Relaxed structures: InAu2Bi

In InAu2Bi, every Au atom was replaced by Cu or Ag. Each began in the structure of InAu2Bi, and the atoms and the lattice relaxed within its symmetry.

InAu2Bi (Pmmn), relaxed in BEEF-vdW (VASP):
{"group": "Pmmn", "origin": 2, "cell": {"a": 4.484, "b": 5.699, "c": 8.107}, "sites": [["Au", "4e", 0.25, 0.5021, 0.7653], ["Bi", "2b", 0.25, 0.75, 0.4223], ["In", "2a", 0.25, 0.25, 0.0798]]}

InAu2Bi (Pmmn), relaxed in HSE06 (our DFT code):
{"group": "Pmmn", "origin": 2, "cell": {"a": 4.358, "b": 5.548, "c": 7.96}, "sites": [["Au", "4e", 0.25, 0.5014, 0.7656], ["Bi", "2b", 0.25, 0.75, 0.4234], ["In", "2a", 0.25, 0.25, 0.0783]]}

InCu2Bi (Pmmn), relaxed in r2SCAN (our DFT code):
{"group": "Pmmn", "origin": 2, "cell": {"a": 4.282, "b": 5.066, "c": 7.314}, "sites": [["Bi", "2b", 0.25, 0.75, 0.4078], ["Cu", "4e", 0.25, 0.5051, 0.7564], ["In", "2a", 0.25, 0.25, 0.0807]]}

InCu2Bi (Pmmn), relaxed in HSE06 (our DFT code):
{"group": "Pmmn", "origin": 2, "cell": {"a": 4.324, "b": 5.117, "c": 7.298}, "sites": [["Bi", "2b", 0.25, 0.75, 0.4065], ["Cu", "4e", 0.25, 0.5043, 0.7542], ["In", "2a", 0.25, 0.25, 0.0835]]}

InAg2Bi (Pmmn), relaxed in BEEF-vdW (VASP) (doubtful: it relaxed to a cell whose proportions differ from the given one's by over 8%):
{"group": "Pmmn", "origin": 2, "cell": {"a": 3.662, "b": 5.977, "c": 9.209}, "sites": [["Ag", "4e", 0.25, 0.5018, 0.7632], ["Bi", "2b", 0.25, 0.75, 0.4636], ["In", "2a", 0.25, 0.25, 0.036]]}

InAg2Bi (Pmmn), relaxed in r2SCAN (our DFT code):
{"group": "Pmmn", "origin": 2, "cell": {"a": 3.843, "b": 5.718, "c": 8.656}, "sites": [["Ag", "4e", 0.25, 0.5026, 0.7634], ["Bi", "2b", 0.25, 0.75, 0.452], ["In", "2a", 0.25, 0.25, 0.0463]]}

InAg2Bi (Pmmn), relaxed in HSE06 (our DFT code):
{"group": "Pmmn", "origin": 2, "cell": {"a": 3.712, "b": 5.751, "c": 8.938}, "sites": [["Ag", "4e", 0.25, 0.5023, 0.7619], ["Bi", "2b", 0.25, 0.75, 0.4591], ["In", "2a", 0.25, 0.25, 0.0386]]}
